Relaxed structures: Pm-3m RuAl(110) on Pnma GeSe(100)

7 cells of RuAl(110) on 5 of GeSe(100), with [2-21] along [02-1]; the film is strained by +1.8% and −3.3% in the plane and +0.8% along its normal. The learned potential PET-MAD placed the film on the substrate, for up to three pairs of terminations. DFT then relaxed up to 6 Å on each side of the interface, with the rest of the substrate held and the rest of the film rigid, and the same atoms of each slab alone.

The interface (42 Al, 50 Ge, 42 Ru and 50 Se atoms), relaxed in r2SCAN+rVV10:
184
Lattice="-7.5709 4.5711 0 -3.7854 -9.1422 0 0 0 51.2" pbc="T T F"
Ge -4.737 -6.323 6.775
Ge -8.523 -1.752 6.775
Ge -4.737 -1.752 6.775
Ge -0.952 -1.752 6.775
Ge -4.738 2.819 6.775
Se -10.413 -4.606 6.987
Se -6.628 -4.606 6.987
Se -2.842 -4.606 6.987
Se -6.628 -0.035 6.987
Se -2.842 -0.035 6.987
Se -4.734 -6.88 9.248
Se -8.519 -2.309 9.248
Se -4.734 -2.309 9.248
Se -8.519 2.262 9.248
Se -4.734 2.262 9.248
Ge -10.412 -4.019 9.464
Ge -6.627 -4.019 9.464
Ge -2.841 -4.019 9.464
Ge -6.627 0.552 9.464
Ge -2.841 0.552 9.464
Ge -8.517 -5.103 12.291
Ge -4.732 -5.103 12.291
Ge -8.517 -0.531 12.291
Ge -4.732 -0.531 12.291
Ge -0.946 -0.531 12.291
Se -6.624 -6.805 12.559
Se -2.839 -6.805 12.559
Se -6.624 -2.234 12.559
Se -2.839 -2.234 12.559
Se -6.625 2.337 12.559
Se -8.517 -4.519 14.788
Se -4.732 -4.519 14.788
Se -8.517 0.052 14.788
Se -4.732 0.052 14.788
Se -0.946 0.052 14.788
Ge -6.625 -7.388 15.056
Ge -10.41 -2.817 15.056
Ge -6.624 -2.817 15.056
Ge -2.839 -2.817 15.056
Ge -6.624 1.754 15.056
Ge -4.732 -6.325 17.744
Ge -8.517 -1.754 17.744
Ge -4.732 -1.754 17.744
Ge -0.946 -1.754 17.744
Ge -4.732 2.817 17.744
Se -10.41 -4.623 18.012
Se -6.624 -4.623 18.012
Se -2.839 -4.623 18.012
Se -6.625 -0.052 18.012
Se -2.839 -0.052 18.012
Se -4.732 -6.908 20.24
Se -8.517 -2.337 20.24
Se -4.732 -2.337 20.24
Se -8.517 2.234 20.24
Se -4.732 2.234 20.24
Ge -10.41 -4.04 20.508
Ge -6.624 -4.04 20.508
Ge -2.839 -4.04 20.508
Ge -6.625 0.531 20.508
Ge -2.839 0.531 20.508
Ge -8.517 -5.103 23.196
Ge -4.732 -5.103 23.196
Ge -8.517 -0.531 23.196
Ge -4.732 -0.531 23.196
Ge -0.946 -0.531 23.196
Se -6.624 -6.805 23.464
Se -2.839 -6.805 23.464
Se -6.624 -2.234 23.464
Se -2.839 -2.234 23.464
Se -6.625 2.337 23.464
Se -8.517 -4.519 25.692
Se -4.732 -4.519 25.692
Se -8.517 0.052 25.692
Se -4.732 0.052 25.692
Se -0.946 0.052 25.692
Ge -6.625 -7.388 25.96
Ge -10.41 -2.817 25.96
Ge -6.624 -2.817 25.96
Ge -2.839 -2.817 25.96
Ge -6.624 1.754 25.96
Ge -8.414 -1.602 28.071
Ge -8.196 -6.325 28.453
Se -6.523 -0.177 28.615
Ge -4.637 -1.963 29.104
Ge -4.554 -6.637 29.249
Ge -8.133 2.083 29.229
Se -2.815 -4.737 29.38
Se -10.227 -5.173 29.516
Se -6.358 -4.882 29.512
Se -2.52 -0.6 29.484
Se -8.587 -2.597 30.445
Se -4.701 1.43 30.517
Se -4.095 -7.674 31.744
Ge -6.912 -0.996 31.717
Ge -2.314 -5.302 31.777
Ge -7.206 -4.101 31.773
Se -4.358 -2.559 31.783
Ge -3.026 0.222 31.797
Ge -5.558 3.237 31.841
Se -8.352 2.029 31.875
Ru -6.11 -2.874 33.519
Ru -3.437 -6.235 33.63
Ru -3.996 -0.957 33.638
Ru -8.712 0.259 33.581
Ru -8.265 -4.921 33.736
Ru -1.793 1.073 33.652
Ru -6.693 2.262 33.696
Al -5.829 -5.52 33.946
Al -10.69 -4.274 33.977
Al -3.615 -3.662 33.951
Al -8.553 -2.325 33.957
Al -1.578 -1.502 33.967
Al -4.231 1.652 33.995
Al -6.332 -0.279 34.074
Al -2.297 -5.226 35.9
Ru -4.727 -4.576 35.944
Al -7.161 -3.918 35.924
Ru -2.58 -2.608 35.928
Al -5.014 -1.967 35.942
Al -2.869 0.012 35.933
Al -4.475 -7.179 35.967
Ru -6.899 -6.522 35.975
Ru -9.615 -3.275 35.973
Ru -7.454 -1.334 35.953
Ru -0.438 -0.644 35.979
Ru -5.288 0.675 36.006
Al -7.737 1.297 35.971
Al -5.57 3.262 35.958
Ru -3.382 -6.199 38.066
Al -5.817 -5.559 38.081
Ru -8.253 -4.9 38.068
Al -10.692 -4.24 38.088
Al -3.661 -3.589 38.074
Ru -6.094 -2.95 38.057
Al -8.527 -2.292 38.085
Al -1.509 -1.644 38.082
Ru -3.939 -0.982 38.064
Al -6.378 -0.334 38.086
Ru -8.811 0.317 38.06
Ru -1.771 0.969 38.077
Al -4.198 1.638 38.094
Ru -6.641 2.29 38.078
Al -4.476 -7.186 40.185
Ru -6.909 -6.533 40.2
Al -2.313 -5.227 40.185
Ru -4.746 -4.574 40.2
Al -7.18 -3.921 40.185
Ru -9.613 -3.268 40.2
Ru -2.583 -2.615 40.2
Al -5.017 -1.962 40.185
Ru -7.45 -1.309 40.2
Ru -0.419 -0.656 40.2
Al -2.854 -0.003 40.185
Ru -5.287 0.65 40.2
Al -7.721 1.303 40.185
Al -5.558 3.262 40.185
Ru -3.393 -6.207 42.288
Al -5.826 -5.555 42.311
Ru -8.26 -4.901 42.288
Al -10.693 -4.249 42.311
Al -3.663 -3.596 42.311
Ru -6.097 -2.942 42.288
Al -8.53 -2.29 42.311
Al -1.5 -1.637 42.311
Ru -3.934 -0.983 42.288
Al -6.367 -0.33 42.311
Ru -8.801 0.323 42.288
Ru -1.77 0.976 42.288
Al -4.204 1.629 42.311
Ru -6.637 2.282 42.288
Al -4.473 -7.185 44.385
Ru -6.905 -6.533 44.402
Al -2.309 -5.226 44.385
Ru -4.742 -4.574 44.402
Al -7.176 -3.92 44.385
Ru -9.609 -3.267 44.402
Ru -2.579 -2.615 44.402
Al -5.013 -1.961 44.385
Ru -7.446 -1.308 44.402
Ru -0.415 -0.655 44.402
Al -2.85 -0.002 44.385
Ru -5.282 0.651 44.402
Al -7.717 1.304 44.385
Al -5.554 3.263 44.385

The strained slab of Pm-3m RuAl(110) alone (42 Al and 42 Ru atoms), relaxed in r2SCAN+rVV10:
84
Lattice="-7.5709 4.5711 0 -3.7854 -9.1422 0 0 0 24" pbc="T T F"
Ru -3.407 -6.248 6.71
Al -5.84 -5.593 6.736
Ru -8.274 -4.942 6.709
Al -10.707 -4.289 6.737
Al -3.677 -3.635 6.736
Ru -6.11 -2.981 6.71
Al -8.544 -2.33 6.736
Al -1.514 -1.676 6.735
Ru -3.948 -1.024 6.71
Al -6.381 -0.369 6.736
Ru -8.815 0.282 6.709
Ru -1.784 0.937 6.71
Al -4.217 1.588 6.736
Ru -6.651 2.242 6.709
Al -4.488 -7.228 8.822
Ru -6.921 -6.574 8.835
Al -2.325 -5.268 8.821
Ru -4.758 -4.615 8.836
Al -7.192 -3.963 8.821
Ru -9.625 -3.309 8.836
Ru -2.595 -2.656 8.835
Al -5.028 -2.003 8.821
Ru -7.462 -1.351 8.835
Ru -0.432 -0.697 8.835
Al -2.866 -0.044 8.821
Ru -5.299 0.609 8.835
Al -7.733 1.261 8.82
Al -5.57 3.221 8.821
Ru -3.407 -6.248 10.934
Al -5.841 -5.595 10.94
Ru -8.274 -4.941 10.933
Al -10.708 -4.289 10.94
Al -3.677 -3.635 10.94
Ru -6.111 -2.983 10.933
Al -8.544 -2.329 10.94
Al -1.514 -1.677 10.94
Ru -3.948 -1.023 10.933
Al -6.381 -0.37 10.94
Ru -8.815 0.283 10.933
Ru -1.785 0.935 10.934
Al -4.218 1.589 10.94
Ru -6.652 2.241 10.933
Al -4.489 -7.228 13.05
Al -2.326 -5.268 13.05
Al -7.193 -3.962 13.05
Al -5.03 -2.003 13.05
Al -2.867 -0.044 13.05
Al -7.734 1.262 13.05
Al -5.571 3.221 13.05
Ru -6.922 -6.575 13.064
Ru -4.759 -4.616 13.064
Ru -9.626 -3.31 13.064
Ru -2.596 -2.657 13.064
Ru -7.463 -1.351 13.064
Ru -0.433 -0.698 13.064
Ru -5.3 0.609 13.064
Ru -3.406 -6.249 15.152
Al -5.839 -5.596 15.175
Ru -8.273 -4.943 15.152
Al -10.706 -4.29 15.175
Al -3.676 -3.637 15.175
Ru -6.11 -2.984 15.152
Al -8.543 -2.331 15.175
Al -1.513 -1.678 15.175
Ru -3.947 -1.024 15.152
Al -6.38 -0.372 15.175
Ru -8.814 0.281 15.152
Ru -1.784 0.934 15.152
Al -4.217 1.587 15.175
Ru -6.651 2.241 15.152
Al -4.486 -7.226 17.249
Al -2.323 -5.267 17.249
Al -7.19 -3.961 17.249
Al -5.027 -2.002 17.249
Al -2.864 -0.043 17.249
Al -7.73 1.263 17.249
Al -5.567 3.222 17.249
Ru -6.918 -6.574 17.266
Ru -4.755 -4.615 17.266
Ru -9.622 -3.309 17.266
Ru -2.592 -2.656 17.266
Ru -7.459 -1.35 17.266
Ru -0.429 -0.697 17.266
Ru -5.296 0.609 17.266
